Relaxed structures from a DFT study of Sn on Se's site in free-standing monolayer 2H-MoSe2

They can include metastable forms and reference structures, such as a clean host or a free molecule. Learned potentials proposed many of the starting structures, and made any amorphous part.

A slab (Mo36Se71Sn, net moment 2 μB), relaxed in rev-vdW-DF2:
108
Lattice="19.8217 0 0 -9.9108 17.1661 0 0 0 19" pbc="T T F"
Se 0.001 1.907 7.495
Se 3.309 1.911 7.538
Se 16.514 1.912 7.533
Se -1.658 4.772 7.533
Se 1.658 4.77 7.537
Se -8.259 16.206 7.538
Se 8.262 16.206 7.536
Se 6.608 1.91 7.578
Se 9.91 1.909 7.584
Se 13.212 1.91 7.573
Se 4.957 4.769 7.577
Se 8.259 4.769 7.587
Se 11.561 4.769 7.584
Se 14.864 4.77 7.571
Se -3.307 7.631 7.573
Se 0.001 7.631 7.569
Se 3.308 7.629 7.577
Se 6.608 7.629 7.587
Se 9.91 7.629 7.589
Se 13.213 7.63 7.584
Se -4.957 10.49 7.584
Se -1.652 10.492 7.577
Se 1.654 10.491 7.578
Se 4.958 10.489 7.585
Se 8.26 10.489 7.586
Se 11.562 10.49 7.586
Se -6.609 13.349 7.577
Se 3.304 13.35 7.578
Se 6.61 13.348 7.576
Se 9.912 13.349 7.576
Se -3.304 13.351 7.579
Se 0 13.352 7.58
Se -4.954 16.212 7.572
Se -1.651 16.213 7.579
Se 1.65 16.213 7.578
Se 4.955 16.211 7.569
Mo 0.001 0.038 9.175
Mo 3.286 0.011 9.224
Mo 6.604 0.002 9.248
Mo 13.218 0.002 9.244
Mo 16.538 0.011 9.22
Mo -1.62 2.844 9.172
Mo 1.62 2.843 9.175
Mo 4.943 2.858 9.24
Mo 14.879 2.858 9.234
Mo -3.295 5.714 9.234
Mo -0.001 5.7 9.221
Mo 3.294 5.712 9.239
Mo -1.652 8.579 9.244
Mo 1.652 8.579 9.246
Mo -8.262 14.317 9.239
Mo -4.959 14.307 9.248
Mo 4.959 14.307 9.245
Mo 8.264 14.318 9.238
Mo 9.911 0 9.253
Mo 8.256 2.861 9.257
Mo 11.566 2.861 9.254
Mo 6.605 5.721 9.257
Mo 9.911 5.721 9.261
Mo 13.216 5.721 9.253
Mo -4.954 8.58 9.254
Mo 4.953 8.58 9.257
Mo 8.258 8.583 9.262
Mo 11.563 8.583 9.26
Mo -6.608 11.447 9.257
Mo -3.303 11.444 9.253
Mo 0 11.442 9.251
Mo 3.304 11.444 9.253
Mo 6.609 11.447 9.257
Mo 9.911 11.447 9.256
Mo -1.653 14.306 9.252
Mo 1.654 14.306 9.251
Se 3.249 1.905 10.897
Se 6.591 1.907 10.922
Se 9.912 1.906 10.927
Se 13.232 1.907 10.917
Se 16.572 1.906 10.892
Se -1.624 4.723 10.892
Se 1.62 4.723 10.894
Se 4.942 4.762 10.918
Se 8.256 4.766 10.932
Se 11.568 4.766 10.929
Se 14.879 4.761 10.912
Se -3.295 7.615 10.917
Se -0.001 7.608 10.905
Se 3.294 7.616 10.92
Se 6.603 7.627 10.932
Se 9.911 7.629 10.933
Se 13.219 7.626 10.929
Se -4.954 10.49 10.927
Se -1.651 10.484 10.922
Se 1.651 10.485 10.923
Se 4.955 10.492 10.928
Se 8.259 10.495 10.931
Se 11.563 10.494 10.931
Se -6.615 13.365 10.921
Se -3.307 13.354 10.924
Se 0.001 13.351 10.923
Se 3.308 13.356 10.922
Se 6.615 13.367 10.919
Se 9.911 13.366 10.917
Se -4.973 16.223 10.908
Se -1.656 16.214 10.924
Se 1.658 16.214 10.922
Se 4.975 16.223 10.904
Se -8.284 16.262 10.896
Se 8.285 16.263 10.894
Sn -0.003 1.909 11.505

A slab (Mo36Se71Sn, charge -1, net moment 1 μB), relaxed in rev-vdW-DF2:
108
Lattice="19.8217 0 0 -9.9108 17.1661 0 0 0 19" pbc="T T F"
Se 0.009 1.912 7.558
Se 3.322 1.906 7.565
Se 6.616 1.906 7.587
Se 9.912 1.906 7.593
Se 13.209 1.904 7.586
Se 16.502 1.897 7.554
Se -1.639 4.754 7.581
Se 1.66 4.786 7.565
Se 4.965 4.774 7.582
Se 8.267 4.77 7.594
Se 11.569 4.769 7.598
Se 14.875 4.765 7.594
Se -3.299 7.622 7.599
Se 0 7.628 7.59
Se 3.306 7.638 7.586
Se 6.612 7.635 7.594
Se 9.918 7.633 7.601
Se 13.221 7.63 7.604
Se -4.956 10.49 7.605
Se -1.655 10.488 7.599
Se 1.647 10.491 7.591
Se 4.955 10.493 7.593
Se 8.263 10.496 7.598
Se 11.566 10.496 7.604
Se -3.308 13.35 7.599
Se -0.007 13.348 7.593
Se 3.294 13.346 7.587
Se 6.601 13.348 7.586
Se -6.612 13.36 7.6
Se 9.912 13.36 7.594
Se -8.265 16.231 7.582
Se -4.957 16.213 7.591
Se -1.654 16.208 7.592
Se 1.642 16.207 7.587
Se 4.939 16.203 7.576
Se 8.242 16.203 7.554
Mo 19.764 0.031 9.214
Mo 18.169 2.797 9.213
Mo 1.665 2.87 9.217
Mo 4.962 2.864 9.248
Mo 3.309 5.727 9.248
Mo 6.597 17.16 9.24
Mo 3.31 0.021 9.256
Mo 6.609 -0.001 9.262
Mo 14.87 2.847 9.252
Mo 8.262 2.86 9.264
Mo 11.565 2.857 9.265
Mo -3.29 5.707 9.26
Mo 0.021 5.717 9.255
Mo 6.613 5.725 9.261
Mo 9.917 5.722 9.269
Mo 13.222 5.717 9.27
Mo -4.948 8.58 9.275
Mo -1.647 8.58 9.268
Mo 1.652 8.585 9.261
Mo 4.956 8.587 9.264
Mo 8.262 8.588 9.269
Mo 11.568 8.586 9.275
Mo -3.303 11.445 9.273
Mo -0.002 11.443 9.268
Mo 3.299 11.444 9.263
Mo 6.605 11.448 9.265
Mo -6.607 11.452 9.276
Mo 9.911 11.453 9.27
Mo -8.266 14.325 9.261
Mo -4.956 14.311 9.269
Mo -1.654 14.304 9.268
Mo 1.646 14.302 9.262
Mo 4.946 14.301 9.256
Mo 8.249 14.315 9.252
Mo -0.002 17.162 9.263
Mo 3.295 17.159 9.255
Se 3.284 1.922 10.925
Se 6.601 1.909 10.931
Se 9.912 1.904 10.936
Se 13.223 1.899 10.93
Se 16.543 1.88 10.925
Se -1.614 4.703 10.91
Se 1.654 4.745 10.924
Se 4.953 4.768 10.923
Se 8.26 4.767 10.937
Se 11.569 4.763 10.94
Se 14.883 4.751 10.931
Se -3.29 7.61 10.94
Se 0.006 7.618 10.933
Se 3.301 7.624 10.931
Se 6.606 7.63 10.937
Se 9.913 7.631 10.943
Se 13.222 7.624 10.945
Se -4.954 10.491 10.946
Se -1.65 10.486 10.942
Se 1.651 10.487 10.937
Se 4.953 10.493 10.936
Se 8.258 10.499 10.94
Se 11.562 10.499 10.945
Se -6.617 13.373 10.941
Se -3.307 13.355 10.942
Se -0.002 13.35 10.939
Se 3.3 13.351 10.934
Se 6.604 13.362 10.93
Se 9.904 13.374 10.932
Se -4.962 16.223 10.933
Se -1.655 16.213 10.937
Se 1.65 16.209 10.934
Se 4.952 16.21 10.921
Se 8.248 16.247 10.926
Se -8.297 16.278 10.91
Sn 0.032 1.926 11.446

A slab (Mo36Se71Sn, charge -2), relaxed in rev-vdW-DF2:
108
Lattice="19.8217 0 0 -9.9108 17.1661 0 0 0 19" pbc="T T F"
Se 0.001 1.907 7.629
Se 3.313 1.892 7.607
Se 6.609 1.901 7.619
Se 9.909 1.903 7.621
Se 13.211 1.9 7.613
Se 16.51 1.892 7.601
Se -1.643 4.785 7.6
Se 1.643 4.783 7.606
Se 4.949 4.765 7.618
Se 8.255 4.764 7.624
Se 11.563 4.765 7.621
Se 14.871 4.766 7.612
Se -3.3 7.636 7.613
Se 0 7.641 7.609
Se 3.299 7.635 7.616
Se 6.603 7.629 7.624
Se 9.91 7.63 7.625
Se 13.217 7.63 7.621
Se -4.953 10.494 7.621
Se -1.65 10.497 7.617
Se 1.65 10.497 7.617
Se 4.952 10.492 7.621
Se 8.257 10.494 7.623
Se 11.565 10.495 7.624
Se -6.6 13.354 7.618
Se -3.299 13.352 7.619
Se -0.001 13.352 7.618
Se 3.298 13.35 7.616
Se 6.601 13.352 7.615
Se 9.912 13.359 7.617
Se -8.242 16.214 7.609
Se -4.947 16.208 7.614
Se -1.65 16.208 7.619
Se 1.646 16.207 7.616
Se 4.946 16.206 7.609
Se 8.242 16.212 7.604
Mo 1.661 2.865 9.261
Mo 4.957 2.853 9.283
Mo 8.258 2.854 9.294
Mo 11.563 2.854 9.29
Mo 14.864 2.852 9.275
Mo 18.161 2.869 9.256
Mo -3.298 5.729 9.275
Mo -0.003 5.744 9.284
Mo 3.296 5.729 9.281
Mo 6.602 5.72 9.291
Mo 9.91 5.719 9.294
Mo 13.218 5.719 9.287
Mo -4.95 8.586 9.29
Mo -1.648 8.594 9.286
Mo 1.648 8.594 9.287
Mo 4.949 8.587 9.292
Mo 8.256 8.585 9.294
Mo 11.565 8.585 9.293
Mo -6.601 11.448 9.293
Mo -3.299 11.447 9.292
Mo 0 11.449 9.291
Mo 3.299 11.447 9.291
Mo 6.602 11.447 9.292
Mo 9.911 11.45 9.29
Mo -8.25 14.308 9.281
Mo -4.945 14.304 9.291
Mo -1.648 14.303 9.293
Mo 1.648 14.303 9.291
Mo 4.945 14.303 9.287
Mo 8.251 14.308 9.28
Mo -6.588 17.157 9.29
Mo -3.297 17.158 9.291
Mo -0.001 17.161 9.292
Mo 3.296 17.157 9.286
Mo 6.589 17.155 9.284
Mo 9.907 17.157 9.26
Se 16.545 1.903 10.949
Se 14.882 4.759 10.947
Se 3.276 1.902 10.958
Se 6.599 1.901 10.962
Se 9.912 1.903 10.963
Se 13.224 1.901 10.956
Se -1.635 4.749 10.951
Se 1.63 4.749 10.952
Se 4.938 4.761 10.953
Se 8.254 4.765 10.962
Se 11.568 4.764 10.96
Se -3.294 7.625 10.956
Se -0.001 7.637 10.96
Se 3.293 7.626 10.96
Se 6.601 7.628 10.962
Se 9.911 7.629 10.963
Se 13.221 7.626 10.959
Se -4.951 10.492 10.963
Se -1.65 10.492 10.963
Se 1.65 10.493 10.963
Se 4.951 10.493 10.963
Se 8.258 10.497 10.962
Se 11.563 10.497 10.962
Se -6.606 13.362 10.961
Se -3.3 13.351 10.966
Se 0.001 13.351 10.966
Se 3.301 13.352 10.963
Se 6.605 13.363 10.959
Se 9.91 13.37 10.952
Se -8.269 16.241 10.954
Se -4.95 16.209 10.966
Se -1.65 16.21 10.966
Se 1.651 16.21 10.963
Se 4.949 16.209 10.959
Se 8.265 16.24 10.954
Sn -0.004 1.909 11.4
